Relaxed structures from a DFT study of Hf(MeCp)2Me(OMe) adsorbed on bare α-MoO3(010)

They can include metastable forms and reference structures, such as a clean host or a free molecule. Learned potentials proposed many of the starting structures, and made any amorphous part.

A slab (C14H20HfMo18O55), relaxed in r2SCAN+rVV10 with the first 27 atoms held:
108
Lattice="11.0355 0 0 0 11.7096 0 0 0 30" pbc="T T F"
O 2.753 3.767 5
O 6.432 3.767 5
O 10.111 3.767 5
O 2.753 7.671 5
O 6.432 7.671 5
O 10.111 7.671 5
O 2.753 11.574 5
O 6.432 11.574 5
O 10.111 11.574 5
Mo 2.754 3.602 6.657
Mo 6.432 3.602 6.657
Mo 10.111 3.602 6.657
Mo 2.754 7.505 6.657
Mo 6.432 7.505 6.657
Mo 10.111 7.505 6.657
Mo 2.754 11.409 6.657
Mo 6.432 11.409 6.657
Mo 10.111 11.409 6.657
O 2.754 1.868 6.876
O 6.432 1.868 6.876
O 10.111 1.868 6.876
O 2.754 5.771 6.876
O 6.432 5.771 6.876
O 10.111 5.771 6.876
O 2.754 9.674 6.876
O 6.432 9.674 6.876
O 10.111 9.674 6.876
O 0.92 3.863 7.211
O 4.588 3.885 7.185
O 8.282 3.896 7.179
O 0.914 7.812 7.192
O 4.595 7.811 7.165
O 8.278 7.802 7.186
O 4.569 11.703 7.166
O 8.281 11.696 7.158
O 0.911 0.009 7.35
O 6.398 0.044 8.956
O 6.445 3.941 8.985
O 10.156 3.871 9.027
O 2.768 7.844 8.966
O 6.44 7.804 9.011
O 10.122 7.865 9.018
O 2.749 11.678 9.044
O 10.071 11.679 9.007
O 2.733 3.878 9.06
O 0.921 5.921 9.235
O 8.271 2.035 9.301
O 4.557 5.919 9.258
O 4.603 9.82 9.346
O 4.579 2.038 9.439
O 8.315 5.898 9.371
O 8.234 9.83 9.362
Mo 0.874 0.145 9.501
Mo 8.214 0.258 9.536
Mo 0.944 7.989 9.545
Mo 4.606 8.053 9.547
O 0.942 9.798 9.477
Mo 4.572 0.247 9.579
Mo 8.289 4.124 9.567
Mo 0.927 4.197 9.576
Mo 4.627 4.17 9.558
Mo 8.281 8.049 9.57
O 0.915 1.86 9.752
H 9.889 10.29 10.903
O 4.631 0.045 11.239
O 8.133 0.178 11.208
O 8.272 3.971 11.231
O 4.768 4.184 11.221
O 0.999 7.721 11.201
O 4.573 7.898 11.213
O 8.319 7.935 11.239
O 0.905 4.195 11.252
O 0.488 11.469 11.479
C 10.59 10.389 11.72
H 0.093 9.462 11.843
H 9.683 1.914 12.237
H 4.174 2.241 12.249
H 2.795 3.34 12.474
H 10.013 10.614 12.622
H 3.171 9.707 12.732
C 3.325 2.479 12.886
O 2.483 1.371 12.965
C 10.095 1.799 13.228
H 0.57 3.413 13.318
H 0.79 8.725 13.514
Hf 1.044 0.301 13.558
C 2.622 9.992 13.619
H 4.743 0.119 13.658
C 0.058 2.6 13.808
H 3.712 2.747 13.876
C 1.357 9.485 14.023
H 8.92 0.092 14.064
C 9.703 0.826 14.188
C 3.079 10.885 14.617
C 4.402 11.567 14.658
C 0.319 2.128 15.12
H 5.146 10.9 15.101
C 0.996 10.104 15.228
H 4.365 0.762 15.267
C 10.471 1.042 15.352
C 2.05 10.996 15.584
H 2.251 2.914 15.665
H 0.09 9.924 15.786
C 1.267 2.737 16.102
H 10.406 0.48 16.272
H 0.889 3.704 16.444
H 2.099 11.6 16.478
H 1.391 2.104 16.981

A slab (C14H20HfMo18O55), relaxed in r2SCAN+rVV10 with the first 27 atoms held:
108
Lattice="11.0355 0 0 0 11.7096 0 0 0 30" pbc="T T F"
O 2.753 3.767 5
O 6.432 3.767 5
O 10.111 3.767 5
O 2.753 7.671 5
O 6.432 7.671 5
O 10.111 7.671 5
O 2.753 11.574 5
O 6.432 11.574 5
O 10.111 11.574 5
Mo 2.754 3.602 6.657
Mo 6.432 3.602 6.657
Mo 10.111 3.602 6.657
Mo 2.754 7.505 6.657
Mo 6.432 7.505 6.657
Mo 10.111 7.505 6.657
Mo 2.754 11.409 6.657
Mo 6.432 11.409 6.657
Mo 10.111 11.409 6.657
O 2.754 1.868 6.876
O 6.432 1.868 6.876
O 10.111 1.868 6.876
O 2.754 5.771 6.876
O 6.432 5.771 6.876
O 10.111 5.771 6.876
O 2.754 9.674 6.876
O 6.432 9.674 6.876
O 10.111 9.674 6.876
O 0.914 3.899 7.193
O 4.594 3.897 7.194
O 8.271 3.897 7.195
O 0.915 7.803 7.199
O 4.593 7.8 7.195
O 8.273 7.799 7.195
O 0.915 11.7 7.199
O 4.592 11.702 7.197
O 8.271 11.703 7.196
O 2.749 0.001 9.036
O 6.431 0.001 9.026
O 10.111 0 9.02
O 2.755 3.903 9.014
O 6.432 3.903 9.032
O 10.111 3.905 9.023
O 2.756 7.81 9.023
O 6.434 7.809 9.028
O 10.114 7.81 9.031
O 0.914 2.024 9.318
O 8.275 2.016 9.348
O 0.916 5.921 9.338
O 8.274 9.826 9.349
O 4.591 2.014 9.35
O 4.593 5.921 9.355
O 8.273 5.924 9.362
O 0.915 9.83 9.398
O 4.592 9.826 9.36
Mo 0.91 0.285 9.56
Mo 4.592 0.271 9.571
Mo 8.269 0.272 9.559
Mo 0.917 4.179 9.551
Mo 4.592 4.176 9.567
Mo 8.272 4.178 9.571
Mo 0.919 8.078 9.57
Mo 4.596 8.079 9.569
Mo 8.274 8.081 9.572
O 4.6 0.121 11.236
O 8.277 0.115 11.225
O 0.887 0.176 11.232
O 0.933 4.011 11.215
O 4.573 4.012 11.229
O 8.28 4.01 11.231
O 0.937 7.877 11.229
O 4.6 7.919 11.232
O 8.273 7.935 11.235
H 10.253 10.083 12.104
H 2.175 10.165 12.345
H 9.942 1.626 12.564
H 2.745 1.128 12.965
H 3.713 9.642 13.026
C 10.121 9.755 13.141
H 10.551 8.754 13.244
H 9.047 9.691 13.348
C 2.68 9.899 13.274
H 0.904 3.136 13.505
C 10.095 1.911 13.594
H 2.202 9.006 13.678
H 8.004 0.068 13.751
C 2.7 0.698 13.954
O 10.736 10.642 14.017
C 0.116 2.693 14.093
C 2.652 11.023 14.248
H 7.137 1.427 14.448
C 7.989 0.756 14.595
C 9.253 1.538 14.68
Hf 0.454 0.375 15.017
C 2.769 1.412 15.18
H 2.859 2.483 15.281
H 7.808 0.191 15.511
C 10.983 2.805 15.502
C 2.61 10.899 15.663
C 9.826 2.086 15.858
C 2.686 0.479 16.236
H 0.59 3.35 16.178
H 2.532 9.968 16.203
H 9.428 1.973 16.854
C 10.854 11.309 17.032
H 9.768 11.171 17.059
H 0.272 10.329 17.213
H 2.676 0.706 17.291
H 0.082 0.238 17.881

A slab (C14H20HfMo18O55), relaxed in r2SCAN+rVV10 with the first 27 atoms held:
108
Lattice="11.0355 0 0 0 11.7096 0 0 0 30" pbc="T T F"
O 2.753 3.767 5
O 6.432 3.767 5
O 10.111 3.767 5
O 2.753 7.671 5
O 6.432 7.671 5
O 10.111 7.671 5
O 2.753 11.574 5
O 6.432 11.574 5
O 10.111 11.574 5
Mo 2.754 3.602 6.657
Mo 6.432 3.602 6.657
Mo 10.111 3.602 6.657
Mo 2.754 7.505 6.657
Mo 6.432 7.505 6.657
Mo 10.111 7.505 6.657
Mo 2.754 11.409 6.657
Mo 6.432 11.409 6.657
Mo 10.111 11.409 6.657
O 2.754 1.868 6.876
O 6.432 1.868 6.876
O 10.111 1.868 6.876
O 2.754 5.771 6.876
O 6.432 5.771 6.876
O 10.111 5.771 6.876
O 2.754 9.674 6.876
O 6.432 9.674 6.876
O 10.111 9.674 6.876
O 0.914 3.88 7.19
O 4.595 3.893 7.18
O 8.277 3.889 7.195
O 0.915 7.834 7.196
O 4.591 7.801 7.185
O 8.278 7.792 7.187
O 4.576 11.695 7.165
O 8.283 11.691 7.173
O 0.91 11.701 7.328
O 6.403 0.028 8.964
O 2.736 3.909 8.972
O 6.431 3.929 9.043
O 10.16 3.885 9.023
O 6.434 7.799 9.012
O 2.745 7.88 8.994
O 10.139 7.89 9.019
O 2.741 11.65 9.008
O 10.106 11.674 9.03
O 0.92 5.967 9.196
O 4.553 2.026 9.33
O 4.552 5.898 9.334
O 8.279 1.992 9.352
O 8.317 5.875 9.388
O 4.607 9.813 9.374
O 8.248 9.803 9.353
Mo 0.9 0.225 9.496
Mo 4.577 0.249 9.536
O 0.975 1.957 9.492
Mo 0.937 4.253 9.511
Mo 8.23 0.188 9.552
Mo 4.599 4.137 9.563
Mo 8.288 4.088 9.586
Mo 4.609 8.046 9.556
Mo 8.282 8.015 9.578
Mo 0.933 8.07 9.582
O 0.916 9.877 9.691
H 10.04 1.6 11.034
O 4.593 0.112 11.2
O 8.129 0.065 11.22
O 4.566 4.005 11.232
O 0.988 4.207 11.192
O 0.937 7.67 11.205
O 4.606 7.861 11.218
O 8.289 7.915 11.245
O 8.314 3.943 11.252
O 0.633 0.356 11.53
C 10.753 1.448 11.837
H 0.279 2.364 11.981
H 10.636 9.03 12.282
H 10.184 1.199 12.732
H 4.793 10.038 12.72
H 4.752 1.983 12.834
H 2.228 2.744 12.841
O 2.813 10.343 13.149
H 9.146 11.089 13.074
C 10.703 9.513 13.241
H 1.903 7.774 13.403
H 3.985 8.698 13.538
C 4.058 9.784 13.483
Hf 1.299 11.412 13.589
H 5.138 0.477 13.665
C 2.177 2.11 13.716
C 9.907 10.61 13.668
C 4.673 1.453 13.781
C 3.26 1.381 14.244
C 0.496 9.111 14.312
C 1.404 7.932 14.356
H 5.252 2.012 14.523
H 0.103 2.456 14.492
H 4.4 10.168 14.45
C 1.058 1.965 14.59
H 0.823 7.031 14.571
C 10.275 10.93 14.98
H 2.155 8.04 15.139
C 2.786 0.707 15.398
C 0.275 10.028 15.37
H 9.857 0.013 15.581
C 1.451 1.114 15.64
H 3.371 0.053 16.03
H 0.761 9.992 16.334
H 0.847 0.82 16.482

A slab (C14H20HfMo18O55), relaxed in r2SCAN+rVV10 with the first 27 atoms held:
108
Lattice="11.0355 0 0 0 11.7096 0 0 0 30" pbc="T T F"
O 2.753 3.767 5
O 6.432 3.767 5
O 10.111 3.767 5
O 2.753 7.671 5
O 6.432 7.671 5
O 10.111 7.671 5
O 2.753 11.574 5
O 6.432 11.574 5
O 10.111 11.574 5
Mo 2.754 3.602 6.657
Mo 6.432 3.602 6.657
Mo 10.111 3.602 6.657
Mo 2.754 7.505 6.657
Mo 6.432 7.505 6.657
Mo 10.111 7.505 6.657
Mo 2.754 11.409 6.657
Mo 6.432 11.409 6.657
Mo 10.111 11.409 6.657
O 2.754 1.868 6.876
O 6.432 1.868 6.876
O 10.111 1.868 6.876
O 2.754 5.771 6.876
O 6.432 5.771 6.876
O 10.111 5.771 6.876
O 2.754 9.674 6.876
O 6.432 9.674 6.876
O 10.111 9.674 6.876
O 0.909 3.893 7.181
O 4.599 3.897 7.18
O 8.271 3.894 7.216
O 0.906 7.792 7.177
O 4.607 7.789 7.177
O 0.909 11.696 7.192
O 4.596 11.697 7.184
O 8.271 11.674 7.214
O 8.271 7.788 7.293
O 2.744 0.005 9.004
O 2.755 3.913 9.009
O 6.423 3.905 9.036
O 10.118 3.904 9.028
O 2.752 7.794 9
O 6.426 7.816 9.036
O 10.13 7.802 8.974
O 6.41 11.682 9.042
O 10.127 11.691 9.026
O 0.924 5.899 9.33
O 8.262 1.932 9.391
O 0.924 2.004 9.395
O 4.581 2.004 9.376
O 4.584 5.91 9.36
O 0.937 9.769 9.383
O 4.556 9.785 9.363
O 8.255 5.945 9.46
Mo 8.274 7.748 9.451
Mo 0.923 8.004 9.544
O 8.282 9.71 9.471
Mo 0.905 0.233 9.567
Mo 4.588 0.234 9.573
Mo 8.271 3.751 9.581
Mo 0.914 4.128 9.572
Mo 4.594 4.136 9.579
Mo 4.584 8.025 9.581
Mo 8.266 11.643 9.603
O 0.863 0.042 11.237
O 4.589 0.071 11.239
O 8.303 3.919 11.245
O 0.899 4.027 11.245
O 4.604 4.008 11.248
O 0.874 7.824 11.228
O 8.3 0.04 11.274
O 8.488 7.82 11.32
O 4.597 7.892 11.253
H 9.165 9.77 11.578
H 9.957 5.952 12.107
C 9.073 8.813 12.092
H 10.137 8.518 12.283
H 1.243 9.628 12.773
H 7.232 6.292 12.943
H 8.451 9.003 12.986
C 10.06 5.959 13.182
H 1.218 6.137 13.437
H 7.366 4.631 13.462
H 10.285 11.191 13.65
C 7.543 5.661 13.777
C 0.861 9.647 13.782
C 0.242 6.053 13.89
C 8.987 5.843 14.109
C 10.828 10.471 14.25
Hf 10.027 8.101 14.456
H 6.907 5.87 14.636
H 2.114 8.152 14.825
C 1.32 8.88 14.861
H 6.326 8.419 15.167
C 10.973 6.019 15.274
O 8.363 8.582 15.293
C 9.563 5.882 15.403
C 10.652 10.241 15.63
C 7.128 8.391 15.912
C 0.52 9.205 15.999
H 8.791 11.233 15.987
H 0.65 6.054 16.084
H 9.014 5.832 16.333
H 7.088 7.424 16.425
C 9.689 10.936 16.528
H 6.946 9.184 16.645
H 10.148 0.129 16.939
H 0.639 8.804 16.996
H 9.394 10.299 17.362

A slab (C14H20HfMo18O55), relaxed in r2SCAN+rVV10 with the first 27 atoms held:
108
Lattice="11.0355 0 0 0 11.7096 0 0 0 30" pbc="T T F"
O 2.753 3.767 5
O 6.432 3.767 5
O 10.111 3.767 5
O 2.753 7.671 5
O 6.432 7.671 5
O 10.111 7.671 5
O 2.753 11.574 5
O 6.432 11.574 5
O 10.111 11.574 5
Mo 2.754 3.602 6.657
Mo 6.432 3.602 6.657
Mo 10.111 3.602 6.657
Mo 2.754 7.505 6.657
Mo 6.432 7.505 6.657
Mo 10.111 7.505 6.657
Mo 2.754 11.409 6.657
Mo 6.432 11.409 6.657
Mo 10.111 11.409 6.657
O 2.754 1.868 6.876
O 6.432 1.868 6.876
O 10.111 1.868 6.876
O 2.754 5.771 6.876
O 6.432 5.771 6.876
O 10.111 5.771 6.876
O 2.754 9.674 6.876
O 6.432 9.674 6.876
O 10.111 9.674 6.876
O 0.914 3.879 7.205
O 4.589 3.891 7.19
O 8.274 3.889 7.187
O 0.913 7.806 7.197
O 4.588 7.796 7.192
O 8.271 7.797 7.189
O 4.587 11.693 7.166
O 8.286 11.692 7.172
O 0.914 0.005 7.289
O 2.764 0.001 8.95
O 6.44 0.031 9.012
O 2.721 3.909 9.017
O 6.432 3.93 9.035
O 10.134 3.912 9.013
O 6.423 7.834 9.038
O 10.111 7.849 9.014
O 2.734 7.856 9.022
O 10.123 11.694 8.998
O 4.583 2.003 9.342
Mo 0.927 0.198 9.403
O 8.294 2 9.358
O 0.907 5.941 9.368
O 4.569 5.898 9.402
O 8.29 5.895 9.382
O 0.908 9.833 9.431
O 4.586 9.821 9.382
O 8.274 9.818 9.381
O 0.887 1.938 9.509
Mo 4.612 0.212 9.56
Mo 8.271 0.212 9.576
Mo 4.587 4.104 9.586
Mo 8.27 4.112 9.585
Mo 0.91 4.182 9.574
Mo 0.899 8.022 9.579
Mo 4.579 8.017 9.592
Mo 8.259 8.026 9.584
O 4.586 0.121 11.241
O 8.275 0.106 11.249
O 0.921 4.028 11.245
H 2.623 10.17 11.205
O 1.216 0.006 11.271
O 4.568 3.956 11.252
O 8.283 3.978 11.253
O 0.898 7.885 11.26
O 4.526 7.938 11.267
O 8.264 7.907 11.255
C 1.949 10.713 11.874
H 10.602 1.742 12.267
H 1.287 9.939 12.302
H 2.681 11.186 12.583
H 2.211 1.888 12.782
H 9.083 10.249 12.911
H 10.005 8.731 12.978
H 2.525 8.088 13.188
C 10.353 1.77 13.326
H 9.56 1.046 13.513
H 9.956 2.767 13.534
C 9.674 9.596 13.556
H 4.47 9.865 13.711
C 1.877 1.61 13.772
C 2.636 8.647 14.107
O 10.782 10.306 14.062
C 0.518 1.504 14.17
H 0.279 7.277 14.427
H 9.046 9.248 14.38
C 3.672 9.592 14.388
Hf 1.519 10.897 14.402
C 2.709 1.337 14.885
H 3.788 1.353 14.882
C 1.807 8.536 15.237
C 0.65 7.61 15.395
C 0.522 1.133 15.538
C 3.479 10.066 15.694
H 10.865 8.079 15.94
C 1.87 1.033 15.983
H 0.959 6.724 15.955
H 10.675 0.952 16.136
C 2.292 9.465 16.206
H 4.091 10.794 16.203
H 2.19 0.79 16.985
H 1.885 9.607 17.198

A slab (C14H20HfMo18O55), relaxed in r2SCAN+rVV10 with the first 27 atoms held:
108
Lattice="11.0355 0 0 0 11.7096 0 0 0 30" pbc="T T F"
O 2.753 3.767 5
O 6.432 3.767 5
O 10.111 3.767 5
O 2.753 7.671 5
O 6.432 7.671 5
O 10.111 7.671 5
O 2.753 11.574 5
O 6.432 11.574 5
O 10.111 11.574 5
Mo 2.754 3.602 6.657
Mo 6.432 3.602 6.657
Mo 10.111 3.602 6.657
Mo 2.754 7.505 6.657
Mo 6.432 7.505 6.657
Mo 10.111 7.505 6.657
Mo 2.754 11.409 6.657
Mo 6.432 11.409 6.657
Mo 10.111 11.409 6.657
O 2.754 1.868 6.876
O 6.432 1.868 6.876
O 10.111 1.868 6.876
O 2.754 5.771 6.876
O 6.432 5.771 6.876
O 10.111 5.771 6.876
O 2.754 9.674 6.876
O 6.432 9.674 6.876
O 10.111 9.674 6.876
O 0.915 3.878 7.204
O 4.589 3.892 7.19
O 8.274 3.886 7.189
O 0.914 7.805 7.19
O 4.59 7.8 7.192
O 8.27 7.794 7.189
O 4.586 11.695 7.171
O 8.284 11.691 7.172
O 0.915 0.013 7.287
O 2.763 0.002 8.963
O 6.434 0.029 9.016
O 2.724 3.904 9.016
O 6.425 3.929 9.033
O 10.142 3.912 9.021
O 2.739 7.846 9.013
O 6.418 7.832 9.044
O 10.116 7.843 9.012
O 10.126 11.69 8.995
O 4.575 2.011 9.345
Mo 0.923 0.207 9.404
O 8.29 1.993 9.366
O 0.917 5.947 9.355
O 4.563 5.903 9.388
O 8.287 5.883 9.393
O 0.918 9.827 9.38
O 4.578 9.826 9.383
O 8.273 9.809 9.377
O 0.899 1.942 9.535
Mo 4.615 0.231 9.559
Mo 8.274 0.19 9.583
Mo 4.592 4.123 9.579
Mo 8.272 4.088 9.593
Mo 0.912 4.194 9.574
Mo 0.9 8.032 9.568
Mo 4.582 8.035 9.585
Mo 8.264 8.008 9.592
O 4.614 0.131 11.242
O 4.587 3.977 11.247
O 0.918 4.059 11.247
O 0.895 7.915 11.248
H 2.458 10.032 11.167
O 8.296 0.087 11.255
O 8.278 3.962 11.26
O 4.533 7.934 11.26
O 8.287 7.913 11.261
O 1.126 11.644 11.277
C 1.954 10.703 11.866
H 0.052 1.846 12.43
H 2.79 11.224 12.371
H 1.356 9.996 12.492
H 2.816 2.515 12.557
H 10.097 10.66 12.752
H 9.399 1.875 12.903
H 4.443 9.777 13.107
C 10.419 1.835 13.291
C 2.837 2.461 13.647
C 10.407 10.977 13.739
H 10.6 2.743 13.865
H 2.517 8.063 13.856
H 3.831 2.757 13.988
H 2.088 3.153 14.042
H 5.363 0.437 14.099
C 10.602 0.618 14.135
O 2.554 1.146 14.058
C 3.924 9.792 14.057
Hf 1.806 11.145 14.376
C 2.903 8.874 14.459
H 10.533 9.054 14.853
C 10.625 10.13 14.853
C 5.191 0.068 15.11
C 4.176 10.686 15.112
C 10.968 0.589 15.504
H 6.144 11.404 15.495
H 4.879 0.905 15.736
C 2.524 9.205 15.768
C 10.98 10.949 15.952
H 0.165 1.459 16.102
C 3.263 10.362 16.159
H 1.773 8.705 16.358
H 0.159 10.617 16.956
H 3.21 10.854 17.121

A slab (C14H20HfMo18O55), relaxed in r2SCAN+rVV10 with the first 27 atoms held:
108
Lattice="11.0355 0 0 0 11.7096 0 0 0 30" pbc="T T F"
O 2.753 3.767 5
O 6.432 3.767 5
O 10.111 3.767 5
O 2.753 7.671 5
O 6.432 7.671 5
O 10.111 7.671 5
O 2.753 11.574 5
O 6.432 11.574 5
O 10.111 11.574 5
Mo 2.754 3.602 6.657
Mo 6.432 3.602 6.657
Mo 10.111 3.602 6.657
Mo 2.754 7.505 6.657
Mo 6.432 7.505 6.657
Mo 10.111 7.505 6.657
Mo 2.754 11.409 6.657
Mo 6.432 11.409 6.657
Mo 10.111 11.409 6.657
O 2.754 1.868 6.876
O 6.432 1.868 6.876
O 10.111 1.868 6.876
O 2.754 5.771 6.876
O 6.432 5.771 6.876
O 10.111 5.771 6.876
O 2.754 9.674 6.876
O 6.432 9.674 6.876
O 10.111 9.674 6.876
O 0.915 3.897 7.195
O 4.593 3.898 7.196
O 8.272 3.894 7.197
O 0.915 7.8 7.197
O 4.592 7.799 7.195
O 8.272 7.799 7.196
O 0.912 11.703 7.197
O 4.593 11.703 7.189
O 8.274 11.704 7.202
O 2.757 0.002 9.013
O 6.429 0.001 9.006
O 10.109 0.001 9.048
O 2.755 3.905 9.027
O 6.435 3.904 9.027
O 10.111 3.903 9.029
O 2.754 7.809 9.036
O 6.432 7.806 9.021
O 10.111 7.808 9.027
O 0.913 2.02 9.346
O 4.594 2.019 9.335
O 8.27 9.82 9.344
O 8.271 2.013 9.371
O 0.913 5.924 9.356
O 4.593 5.923 9.364
O 8.273 5.922 9.353
O 0.913 9.827 9.356
O 4.595 9.827 9.351
Mo 0.921 0.276 9.564
Mo 4.592 0.276 9.553
Mo 8.263 0.267 9.559
Mo 0.916 4.179 9.569
Mo 4.595 4.177 9.568
Mo 8.273 4.178 9.571
Mo 0.914 8.082 9.573
Mo 4.594 8.082 9.573
Mo 8.27 8.076 9.56
O 0.967 0.128 11.228
O 4.603 0.13 11.219
O 8.21 0.083 11.224
O 0.92 4.019 11.231
O 4.603 4.003 11.229
O 8.272 4.022 11.235
O 0.904 7.929 11.236
O 4.612 7.934 11.236
O 8.261 7.925 11.226
H 9.913 10.041 12.113
H 9.866 1.45 12.362
H 6.675 9.795 12.587
H 7.222 1.923 12.983
H 10.464 2.902 13.158
C 10.235 9.898 13.151
H 0.222 10.275 13.247
C 10.152 1.867 13.326
H 10.242 8.825 13.367
H 5.176 0.078 13.556
C 6.398 9.94 13.621
H 11.016 1.313 13.694
H 8.155 7.796 13.694
C 7.639 1.87 13.978
O 9.383 10.569 14.023
C 5.623 10.995 14.135
C 9.019 1.822 14.288
H 6.87 6.967 14.558
C 7.552 7.823 14.599
C 6.779 9.09 14.698
Hf 7.95 11.324 15.034
C 6.91 1.929 15.196
H 5.838 2.018 15.285
H 8.201 7.681 15.465
C 5.524 10.819 15.544
C 9.127 1.767 15.704
C 6.245 9.658 15.885
H 4.988 11.458 16.229
H 10.052 1.688 16.254
C 7.831 1.839 16.262
H 6.365 9.254 16.878
C 8.744 10.677 17.039
H 8.874 9.589 17.064
H 9.73 11.121 17.207
H 7.591 1.821 17.314
H 8.119 10.945 17.897

A slab (C14H20HfMo18O55), relaxed in r2SCAN+rVV10 with the first 27 atoms held:
108
Lattice="11.0355 0 0 0 11.7096 0 0 0 30" pbc="T T F"
O 2.753 3.767 5
O 6.432 3.767 5
O 10.111 3.767 5
O 2.753 7.671 5
O 6.432 7.671 5
O 10.111 7.671 5
O 2.753 11.574 5
O 6.432 11.574 5
O 10.111 11.574 5
Mo 2.754 3.602 6.657
Mo 6.432 3.602 6.657
Mo 10.111 3.602 6.657
Mo 2.754 7.505 6.657
Mo 6.432 7.505 6.657
Mo 10.111 7.505 6.657
Mo 2.754 11.409 6.657
Mo 6.432 11.409 6.657
Mo 10.111 11.409 6.657
O 2.754 1.868 6.876
O 6.432 1.868 6.876
O 10.111 1.868 6.876
O 2.754 5.771 6.876
O 6.432 5.771 6.876
O 10.111 5.771 6.876
O 2.754 9.674 6.876
O 6.432 9.674 6.876
O 10.111 9.674 6.876
O 0.913 3.85 7.22
O 4.589 3.896 7.186
O 8.278 3.892 7.197
O 0.914 7.801 7.192
O 4.591 7.802 7.172
O 8.273 7.803 7.177
O 4.577 11.697 7.186
O 8.291 11.696 7.201
O 0.909 11.689 7.273
O 6.434 0.012 8.944
O 2.749 3.829 9.036
O 6.434 3.894 9
O 2.793 7.811 9.001
O 6.423 7.832 8.987
O 10.077 7.816 9.013
O 2.705 0.085 9.093
O 10.121 3.926 9.074
O 0.93 5.878 9.211
O 10.148 11.678 9.179
O 4.625 2 9.306
O 8.283 1.989 9.333
O 8.241 5.92 9.335
O 4.579 9.85 9.333
O 4.596 5.892 9.374
O 0.941 9.731 9.353
O 8.255 9.828 9.358
Mo 4.609 0.243 9.529
Mo 8.274 4.168 9.548
Mo 0.918 7.749 9.535
Mo 8.255 0.234 9.552
Mo 0.951 4.087 9.646
Mo 4.601 4.135 9.566
Mo 4.587 8.073 9.55
Mo 8.269 8.056 9.552
Mo 0.947 11.482 9.71
O 0.735 1.961 10.092
O 4.681 0.118 11.194
O 8.097 0.099 11.216
C 10.893 1.994 11.237
H 10.217 2.842 11.222
O 4.59 3.96 11.229
O 8.252 4.017 11.218
O 0.935 7.743 11.201
O 4.581 7.938 11.219
O 8.288 7.892 11.22
H 10.273 1.106 11.285
O 1.083 4.361 11.286
O 1.101 11.316 11.447
H 0.468 2.049 12.141
H 9.62 9.764 12.099
H 3.323 1.296 12.576
H 4.623 10.071 12.928
H 2.512 7.196 13.015
H 9.419 0.557 13.081
C 9.894 10.079 13.094
H 10.969 7.408 13.196
O 2.08 9.152 13.432
C 3.008 0.881 13.52
Hf 1.206 10.83 13.596
H 5.654 11.338 13.559
C 9.791 11.406 13.611
C 2.712 7.952 13.777
H 3.793 8.092 13.849
C 4.809 10.693 13.804
H 9.432 7.305 14.041
H 1.337 2.247 14.11
C 10.432 7.743 14.081
C 10.319 9.226 14.134
C 3.62 11.505 14.197
C 1.951 1.387 14.33
H 5.101 10.042 14.629
H 2.333 7.589 14.738
H 10.937 7.355 14.966
C 10.189 11.38 14.951
C 10.572 10.045 15.266
C 2.895 11.315 15.399
C 1.895 0.602 15.498
H 10.2 0.516 15.617
H 3.104 10.548 16.131
H 10.916 9.69 16.228
H 1.228 0.737 16.333

A slab (C14H20HfMo18O55), relaxed in r2SCAN+rVV10 with the first 27 atoms held:
108
Lattice="11.0355 0 0 0 11.7096 0 0 0 30" pbc="T T F"
O 2.753 3.767 5
O 6.432 3.767 5
O 10.111 3.767 5
O 2.753 7.671 5
O 6.432 7.671 5
O 10.111 7.671 5
O 2.753 11.574 5
O 6.432 11.574 5
O 10.111 11.574 5
Mo 2.754 3.602 6.657
Mo 6.432 3.602 6.657
Mo 10.111 3.602 6.657
Mo 2.754 7.505 6.657
Mo 6.432 7.505 6.657
Mo 10.111 7.505 6.657
Mo 2.754 11.409 6.657
Mo 6.432 11.409 6.657
Mo 10.111 11.409 6.657
O 2.754 1.868 6.876
O 6.432 1.868 6.876
O 10.111 1.868 6.876
O 2.754 5.771 6.876
O 6.432 5.771 6.876
O 10.111 5.771 6.876
O 2.754 9.674 6.876
O 6.432 9.674 6.876
O 10.111 9.674 6.876
O 0.914 3.899 7.193
O 4.594 3.897 7.194
O 8.271 3.897 7.195
O 0.915 7.803 7.199
O 4.593 7.799 7.195
O 8.272 7.799 7.195
O 0.915 11.7 7.199
O 4.591 11.702 7.197
O 8.271 11.703 7.196
O 2.747 0.003 9.037
O 6.431 0.003 9.025
O 10.11 0.002 9.014
O 2.755 3.905 9.012
O 6.432 3.905 9.031
O 10.111 3.907 9.022
O 2.754 7.813 9.023
O 6.433 7.811 9.029
O 10.114 7.812 9.029
O 0.912 2.024 9.316
O 8.275 2.014 9.35
O 0.916 5.92 9.34
O 4.59 2.012 9.353
O 4.592 5.92 9.36
O 8.273 5.922 9.363
O 0.913 9.829 9.399
O 4.591 9.825 9.361
O 8.274 9.824 9.352
Mo 0.917 4.177 9.549
Mo 0.906 0.284 9.556
Mo 4.59 0.266 9.573
Mo 8.267 0.268 9.557
Mo 4.592 4.171 9.569
Mo 8.272 4.174 9.57
Mo 0.918 8.075 9.57
Mo 4.595 8.075 9.572
Mo 8.274 8.076 9.572
O 4.596 0.119 11.239
O 8.276 0.113 11.224
O 0.872 0.178 11.229
O 0.936 4.008 11.215
O 4.573 4.008 11.231
O 8.28 4.008 11.232
O 0.931 7.877 11.23
O 4.594 7.921 11.235
O 8.276 7.931 11.236
H 10.285 10.047 12.065
H 2.131 10.175 12.335
H 9.854 1.674 12.526
H 2.654 1.157 12.909
H 3.664 9.676 13.043
C 10.072 9.77 13.102
H 8.986 9.751 13.24
H 10.46 8.763 13.28
C 2.626 9.932 13.274
H 0.803 3.192 13.476
C 10.007 1.952 13.558
H 7.905 0.126 13.689
H 2.149 9.044 13.691
C 2.613 0.744 13.906
O 10.658 10.679 13.979
C 0.02 2.737 14.061
C 2.58 11.076 14.225
H 7.047 1.469 14.428
C 7.899 0.792 14.551
C 9.163 1.57 14.643
Hf 0.369 0.412 14.975
C 2.673 1.483 15.118
H 2.757 2.555 15.197
H 7.725 0.206 15.455
C 10.885 2.843 15.473
C 2.538 10.979 15.644
C 9.734 2.114 15.825
C 2.599 0.569 16.193
H 0.486 3.392 16.15
H 2.472 10.056 16.201
H 9.335 1.996 16.82
H 9.689 11.198 17.017
C 10.775 11.336 16.988
H 2.586 0.815 17.243
H 0.192 10.354 17.158
H 0.007 0.257 17.842
